Relaxed surfaces of Y3AlN (Pm-3m)

Miller indices refer to the conventional cell with roughly a = 4.8 Å. A slab's termination, or an adsorbate's site, needn't be the most stable one. Unless it was free, the lattice is the bulk crystal's, which may come from another functional.

A (100) slab with AlY beyond the crystal's formula (Al3N2Y7), relaxed in r2SCAN:
12
Lattice="4.7689 0 0 0 4.7689 0 0 0 24.8378" pbc="T T F"
Y 2.384 2.384 7.655
Al 0 0 7.952
Y 2.384 0 10.015
Y 0 2.384 10.015
N 2.384 2.384 9.995
Al 0 0 12.419
Y 2.384 2.384 12.419
Y 2.384 0 14.823
Y 0 2.384 14.823
N 2.384 2.384 14.843
Al 0 0 16.886
Y 2.384 2.384 17.183

A (100) slab with Y2 beyond the crystal's formula (Al4N4Y14), relaxed in r2SCAN:
22
Lattice="4.7689 0 0 0 9.5378 0 0 0 24.8378" pbc="T T F"
Y 2.384 2.014 7.706
Y 2.384 7.524 7.706
Al 0 0 8.038
Y 2.384 4.769 9.903
N 2.384 2.397 9.951
N 2.384 7.141 9.951
Y 0 2.367 10.111
Y 0 7.17 10.111
Y 2.384 0 10.275
Al 0 0 12.419
Y 2.384 2.577 12.419
Al 0 4.769 12.419
Y 2.384 6.961 12.419
Y 2.384 0 14.563
Y 0 2.367 14.727
Y 0 7.17 14.727
N 2.384 2.397 14.887
Y 2.384 4.769 14.935
N 2.384 7.141 14.887
Al 0 0 16.8
Y 2.384 2.014 17.132
Y 2.384 7.524 17.132

A (100) slab with NY2 beyond the crystal's formula (Al2N3Y8), relaxed in r2SCAN:
13
Lattice="4.7689 0 0 0 4.7689 0 0 0 24.8378" pbc="T T F"
Y 2.384 0 7.569
Y 0 2.384 7.569
N 2.384 2.384 7.703
Al 0 0 10.003
Y 2.384 2.384 10.02
Y 2.384 0 12.419
Y 0 2.384 12.419
N 2.384 2.384 12.419
Al 0 0 14.835
Y 2.384 2.384 14.818
N 2.384 2.384 17.135
Y 2.384 0 17.268
Y 0 2.384 17.268
